Relaxed structures from a DFT study of the gas-phase reaction Hf(MeCp)2(CH3)2 + SiH3OH → Hf(OSiH3)(MeCp)(CH3)2 + MeCpH; second reactant: a molecular model of a lone silanol, in its smallest model, surface modeled: silica, MeCpH: 1-methylcyclopentadiene

They can include metastable forms and fragments. Learned potentials proposed many of the starting structures.

A free molecule (8 C, 16 H, 1 Hf, 1 O and 1 Si atoms, singlet), relaxed in ωB97X-D3(BJ):
27
pbc="F F F"
Hf -0.379 0.139 0.702
C -0.741 -1.811 1.724
H -0.461 -1.697 2.789
H -0.148 -2.651 1.322
H -1.803 -2.116 1.695
C -1.571 1.585 1.912
H -1.426 2.641 1.624
H -1.26 1.494 2.97
H -2.656 1.382 1.871
C 1.322 -1.189 -2.01
H 1.293 -1.592 -3.036
H 2.176 -0.499 -1.947
H 1.513 -2.032 -1.328
C 0.033 -0.488 -1.677
C -0.183 0.915 -1.655
H 0.574 1.673 -1.867
C -1.533 1.159 -1.284
H -2.001 2.136 -1.164
C -2.157 -0.094 -1.078
H -3.187 -0.25 -0.757
C -1.195 -1.108 -1.315
H -1.361 -2.182 -1.228
O 1.494 0.552 1.08
Si 3.045 0.92 0.75
H 3.128 1.706 -0.515
H 3.849 -0.32 0.575
H 3.636 1.728 1.848
